Relaxed surfaces of La4IrO7 (C2/m)

Miller indices refer to the conventional cell with roughly a = 13.6 Å, b = 4.0 Å, c = 9.6 Å, beta = 132.7°. A slab's termination, or an adsorbate's site, needn't be the most stable one. Unless it was free, the lattice is the bulk crystal's, which may come from another functional.

A (20-1) slab (2 Ir, 8 La and 14 O atoms), relaxed in RPBE:
24
Lattice="3.9805 0 0 -1.9903 7.185 0 0 0 28.4409" pbc="T T F"
O 1.99 4.76 7.915
La 0 5.881 8.46
O 0 0.799 8.9
La 1.99 2.818 9.389
O 0 4.03 9.834
Ir 0 0.038 10.804
O 0 7.175 10.796
O 1.99 3.256 11.767
La 0 4.477 12.328
O 1.99 6.516 12.821
La 1.99 1.279 13.119
O 0 2.4 13.744
O 0 5.065 14.697
La 1.99 6.186 15.322
O 1.99 0.949 15.62
La 0 2.987 16.113
O 1.99 4.208 16.674
Ir 1.99 0.242 17.637
O 0 0.29 17.645
O 0 3.435 18.607
La 1.99 4.647 19.051
O 0 6.666 19.541
La 0 1.584 19.981
O 1.99 2.704 20.526

A (20-1) slab with O added as an adsorbate (4 Ir, 16 La and 29 O atoms), relaxed in RPBE with the first 34 atoms held:
49
Lattice="1.9903 7.185 0 -7.9611 0 0 0 0 28.4409" pbc="T T F"
O -5.971 4.76 6.665
O -1.99 4.76 6.665
La -3.981 5.881 7.21
La 0 5.881 7.21
O -3.981 0.799 7.65
O 0 0.799 7.65
La -5.971 2.818 8.14
La -1.99 2.818 8.14
O -3.981 4.03 8.584
O 0 4.03 8.584
O -3.981 7.175 9.546
O 0 7.175 9.546
Ir -3.981 0.038 9.554
Ir 0 0.038 9.554
O -5.971 3.257 10.517
O -1.99 3.257 10.517
La -3.981 4.477 11.078
La 0 4.477 11.078
O -5.971 6.516 11.571
O -1.99 6.516 11.571
La -5.971 1.279 11.869
La -1.99 1.279 11.869
O -3.981 2.4 12.494
O 0 2.4 12.494
O -3.981 5.065 13.447
O 0 5.065 13.447
La -5.971 6.186 14.072
La -1.99 6.186 14.072
O -5.971 0.949 14.37
O -1.99 0.949 14.37
La -3.981 2.987 14.863
La 0 2.987 14.863
O -5.971 4.208 15.424
O -1.99 4.208 15.424
O -3.98 0.603 16.035
Ir -5.969 0.275 16.305
Ir -1.99 0.273 16.305
O 0.001 0.235 16.422
O -3.972 3.338 17.432
O -0.016 3.31 17.382
La -1.948 4.41 17.879
La -6.004 4.514 18.048
O -3.548 6.672 17.964
O -0.428 6.651 17.964
La -3.984 1.508 18.839
La 0.001 1.331 19.041
O -5.949 2.489 19.423
O -2.012 2.552 19.403
O -5.991 6.319 19.436

A (20-1) slab with O added as an adsorbate (4 Ir, 16 La and 29 O atoms), relaxed in RPBE with the first 34 atoms held:
49
Lattice="1.9903 7.185 0 -7.9611 0 0 0 0 28.4409" pbc="T T F"
O -5.971 4.76 6.665
O -1.99 4.76 6.665
La -3.981 5.881 7.21
La 0 5.881 7.21
O -3.981 0.799 7.65
O 0 0.799 7.65
La -5.971 2.818 8.14
La -1.99 2.818 8.14
O -3.981 4.03 8.584
O 0 4.03 8.584
O -3.981 7.175 9.546
O 0 7.175 9.546
Ir -3.981 0.038 9.554
Ir 0 0.038 9.554
O -5.971 3.257 10.517
O -1.99 3.257 10.517
La -3.981 4.477 11.078
La 0 4.477 11.078
O -5.971 6.516 11.571
O -1.99 6.516 11.571
La -5.971 1.279 11.869
La -1.99 1.279 11.869
O -3.981 2.4 12.494
O 0 2.4 12.494
O -3.981 5.065 13.447
O 0 5.065 13.447
La -5.971 6.186 14.072
La -1.99 6.186 14.072
O -5.971 0.949 14.37
O -1.99 0.949 14.37
La -3.981 2.987 14.863
La 0 2.987 14.863
O -5.971 4.208 15.424
O -1.99 4.208 15.424
Ir -2.024 0.291 16.34
O -0.03 0.406 16.304
Ir -6.019 0.263 16.381
O -4.027 0.262 16.439
O -3.98 3.411 17.362
O 0.031 3.412 17.375
La -5.913 4.598 17.816
La -1.965 4.568 17.852
O 0.227 6.652 18.243
O -4.231 6.732 18.262
La -3.978 1.562 18.827
La 0.066 1.584 18.779
O -0.973 6.482 19.162
O -1.975 2.648 19.293
O -5.956 2.72 19.341

A (20-1) slab with Cl added as an adsorbate (1 Cl, 4 Ir, 16 La and 28 O atoms), relaxed in RPBE with the first 34 atoms held:
49
Lattice="1.9903 7.185 0 -7.9611 0 0 0 0 28.4409" pbc="T T F"
O -5.971 4.76 6.665
O -1.99 4.76 6.665
La -3.981 5.881 7.21
La 0 5.881 7.21
O -3.981 0.799 7.65
O 0 0.799 7.65
La -5.971 2.818 8.14
La -1.99 2.818 8.14
O -3.981 4.03 8.584
O 0 4.03 8.584
O -3.981 7.175 9.546
O 0 7.175 9.546
Ir -3.981 0.038 9.554
Ir 0 0.038 9.554
O -5.971 3.257 10.517
O -1.99 3.257 10.517
La -3.981 4.477 11.078
La 0 4.477 11.078
O -5.971 6.516 11.571
O -1.99 6.516 11.571
La -5.971 1.279 11.869
La -1.99 1.279 11.869
O -3.981 2.4 12.494
O 0 2.4 12.494
O -3.981 5.065 13.447
O 0 5.065 13.447
La -5.971 6.186 14.072
La -1.99 6.186 14.072
O -5.971 0.949 14.37
O -1.99 0.949 14.37
La -3.981 2.987 14.863
La 0 2.987 14.863
O -5.971 4.208 15.424
O -1.99 4.208 15.424
O -3.976 0.542 16.134
Ir -5.981 0.266 16.332
Ir -1.973 0.275 16.333
O 0.005 0.255 16.46
O -3.992 3.374 17.395
O 0.006 3.377 17.386
La -1.983 4.542 17.85
La -5.983 4.482 17.942
O -3.625 6.655 18.064
O -0.327 6.692 18.098
La -3.968 1.473 18.761
La -0.031 1.499 18.936
O -5.984 2.541 19.278
O -1.988 2.622 19.31
Cl -5.956 6.165 20.453

A (20-1) slab (4 Ir, 16 La and 28 O atoms), relaxed in RPBE with the first 34 atoms held:
48
Lattice="1.9903 7.185 0 -7.9611 0 0 0 0 28.4409" pbc="T T F"
O -5.971 4.76 6.665
O -1.99 4.76 6.665
La -3.981 5.881 7.21
La 0 5.881 7.21
O -3.981 0.799 7.65
O 0 0.799 7.65
La -5.971 2.818 8.14
La -1.99 2.818 8.14
O -3.981 4.03 8.584
O 0 4.03 8.584
O -3.981 7.175 9.546
O 0 7.175 9.546
Ir -3.981 0.038 9.554
Ir 0 0.038 9.554
O -5.971 3.257 10.517
O -1.99 3.257 10.517
La -3.981 4.477 11.078
La 0 4.477 11.078
O -5.971 6.516 11.571
O -1.99 6.516 11.571
La -5.971 1.279 11.869
La -1.99 1.279 11.869
O -3.981 2.4 12.494
O 0 2.4 12.494
O -3.981 5.065 13.447
O 0 5.065 13.447
La -5.971 6.186 14.072
La -1.99 6.186 14.072
O -5.971 0.949 14.37
O -1.99 0.949 14.37
La -3.981 2.987 14.863
La 0 2.987 14.863
O -5.971 4.208 15.424
O -1.99 4.208 15.424
Ir -5.971 0.236 16.381
Ir -1.99 0.237 16.381
O -3.981 0.294 16.397
O 0 0.295 16.393
O -3.98 3.433 17.353
O 0 3.43 17.353
La -5.971 4.645 17.8
La -1.989 4.645 17.797
O 0.005 6.647 18.278
O -3.986 6.654 18.28
La -3.981 1.582 18.723
La 0 1.579 18.722
O -5.97 2.698 19.271
O -1.991 2.697 19.271

A (20-1) slab (2 Ir, 8 La and 14 O atoms, net moment 1.1 μB), relaxed in r2SCAN:
24
Lattice="3.9388 0 0 -1.9694 6.9591 0 0 0 28.3745" pbc="T T F"
O 1.969 4.566 7.922
La 0 5.692 8.445
O 0 0.742 8.888
La 1.969 2.664 9.398
O 0 3.893 9.843
Ir 0 0.02 10.784
O 0 6.946 10.774
O 1.969 3.138 11.749
La 0 4.378 12.287
O 1.969 6.295 12.759
La 1.969 1.229 13.091
O 0 2.318 13.727
O 0 4.976 14.648
La 1.969 6.065 15.284
O 1.969 0.999 15.616
La 0 2.916 16.088
O 1.969 4.156 16.626
O 0 0.348 17.6
Ir 1.969 0.315 17.591
O 0 3.401 18.532
La 1.969 4.63 18.977
O 0 6.551 19.486
La 0 1.602 19.93
O 1.969 2.728 20.453

A (20-3) slab (4 Ir, 16 La and 28 O atoms, net moment 3.7 μB), relaxed in r2SCAN with the first 20 atoms held:
48
Lattice="3.9388 0 0 -1.9694 15.5914 0 0 0 27.759" pbc="T T F"
O 1.969 12.499 11.801
La 1.969 2.7 12.335
La 0 6.153 12.306
O 0 8.781 12.362
Ir 1.969 8.781 12.362
La 0 11.41 12.418
La 1.969 14.863 12.39
O 1.969 5.064 12.923
O 0 1.693 13.15
O 1.969 10.174 13.87
O 0 13.482 13.889
O 0 6.371 14.609
O 1.969 3.001 14.836
La 1.969 12.246 15.341
La 1.969 5.365 15.424
La 0 8.793 15.369
Ir 0 14.875 15.397
O 1.969 14.875 15.397
La 0 1.912 15.453
O 0 11.157 15.958
O 0 1.32 8.213
O 1.969 9.657 8.626
O 0 6.436 8.678
La 1.969 0.16 9.018
O 1.969 14.256 9.147
La 1.969 5.401 9.294
La 1.969 11.963 9.346
La 0 8.712 9.436
Ir 0 2.766 9.493
O 1.969 2.772 9.6
O 0 11.154 10.129
O 0 4.286 10.818
O 1.969 7.325 10.839
O 1.969 0.104 11.399
O 1.969 7.961 16.36
O 1.969 0.74 16.92
O 0 3.778 16.941
O 1.969 12.502 17.63
O 1.969 5.292 18.159
Ir 0 5.299 18.266
La 1.969 14.944 18.323
La 0 11.693 18.413
La 1.969 2.664 18.465
O 0 9.4 18.612
La 1.969 7.904 18.741
O 0 1.629 19.081
O 0 13.999 19.133
O 0 6.745 19.546

A (111) slab (8 Ir, 32 La and 56 O atoms, net moment 8.6 μB), relaxed in r2SCAN with the first 38 atoms held:
96
Lattice="9.1288 0 0 3.0595 13.8383 0 0 0 27.4416" pbc="T T F"
La 4.41 5.625 11.988
La 5.94 12.544 11.988
Ir 5.098 1.115 12.246
La 1.829 2.606 12.16
O 7.111 6.04 12.205
Ir 6.628 8.034 12.246
La 3.358 9.525 12.16
O 8.641 12.959 12.205
O 4.616 3.11 12.286
La 9.898 6.543 12.332
O 6.145 10.029 12.286
La 11.427 13.462 12.332
La 7.316 3.525 12.503
La 8.846 10.444 12.503
O 1.431 0.228 12.953
O 2.961 7.147 12.953
O 9.407 4.311 13.177
O 10.937 11.23 13.177
O 6.373 1.394 13.721
O 7.903 8.313 13.721
O 4.868 5.395 14.265
O 6.398 12.314 14.265
O 2.186 2.559 14.489
O 3.716 9.478 14.489
La 6.959 6.182 14.938
La 8.489 13.101 14.938
La 4.378 3.164 15.11
La 5.908 10.083 15.11
Ir 7.647 1.672 15.196
O 7.165 3.667 15.236
O 9.66 6.597 15.156
Ir 9.177 8.592 15.196
O 8.694 10.586 15.236
O 11.19 13.516 15.156
La 1.788 0.181 15.282
La 3.318 7.1 15.282
La 9.865 4.082 15.454
La 11.395 11.001 15.454
O 0.992 0.402 8.268
O 10.303 11.281 8.441
O 8.753 4.307 8.459
O 6.102 1.376 8.642
O 7.631 8.334 8.599
Ir 3.764 7.428 9.042
La 3.286 11.999 9.018
La 1.708 4.967 9.065
O 4.237 5.572 9.082
La 8.318 2.051 9.164
La 9.806 9.052 9.193
O 3.535 9.309 9.296
O 5.956 12.382 9.335
Ir 2.46 0.548 9.385
La 7.322 6.008 9.395
La 8.845 12.87 9.381
O 2.185 2.571 9.525
La 4.736 2.859 9.556
La 6.239 9.729 9.585
O 9.446 6.587 10.003
O 10.961 13.476 10.049
O 8.255 10.646 10.235
O 6.654 3.841 10.251
O 3.89 0.765 10.741
O 5.59 7.604 10.716
O 2.272 4.867 11.312
O 3.796 11.724 11.264
O 8.734 2.036 11.464
O 10.281 8.959 11.481
O 3.994 0.747 15.96
O 5.541 7.67 15.978
O 2.875 4.84 16.13
O 4.41 11.821 16.177
O 8.685 2.103 16.726
O 10.385 8.941 16.701
O 7.621 5.865 17.191
O 9.08 12.899 17.206
O 4.83 3.12 17.439
O 6.374 10.069 17.393
La 9.54 6.847 17.886
O 2.961 7.136 17.917
La 11.096 13.816 17.857
La 6.953 3.698 18.047
O 1.612 0.398 18.146
Ir 2.686 9.159 18.057
La 8.49 10.675 18.061
O 11.379 11.163 18.106
La 4.47 0.655 18.249
La 5.958 7.655 18.278
Ir 1.382 2.278 18.4
O 10.038 4.134 18.359
La 3.439 4.739 18.376
La 4.921 11.546 18.423
O 6.645 1.372 18.843
O 8.174 8.33 18.8
O 5.523 5.399 18.983
O 7.032 12.264 19.001
O 4.155 9.304 19.173

A (100) slab (3 Ir, 12 La and 21 O atoms, net moment 0.7 μB), relaxed in r2SCAN:
36
Lattice="3.9388 0 0 0 9.4925 0 0 0 30.5672" pbc="T T F"
La 0 3.767 8.11
O 0 6.025 8.39
O 1.969 4.127 9.024
O 0 2.039 9.615
La 1.969 6.663 9.575
Ir 0 0.11 10.287
O 1.969 0.065 10.296
O 0 7.674 11.118
La 1.969 2.786 11.197
O 1.969 5.41 11.503
O 0 3.404 12.399
La 0 5.65 12.799
La 1.969 8.715 12.782
O 1.969 1.483 13.283
O 0 8.975 14.007
O 1.969 6.689 14.331
La 0 1.992 14.483
O 0 4.857 15.284
Ir 1.969 4.857 15.284
La 0 7.721 16.084
O 1.969 3.024 16.236
O 0 0.738 16.56
O 1.969 8.23 17.284
La 1.969 0.998 17.785
La 0 4.063 17.768
O 0 6.309 18.169
O 1.969 4.303 19.064
O 0 2.039 19.449
La 1.969 6.927 19.37
Ir 0 0.111 20.28
O 1.969 0.156 20.271
La 1.969 3.05 20.992
O 0 7.674 20.952
O 1.969 5.586 21.543
O 0 3.688 22.177
La 0 5.946 22.457
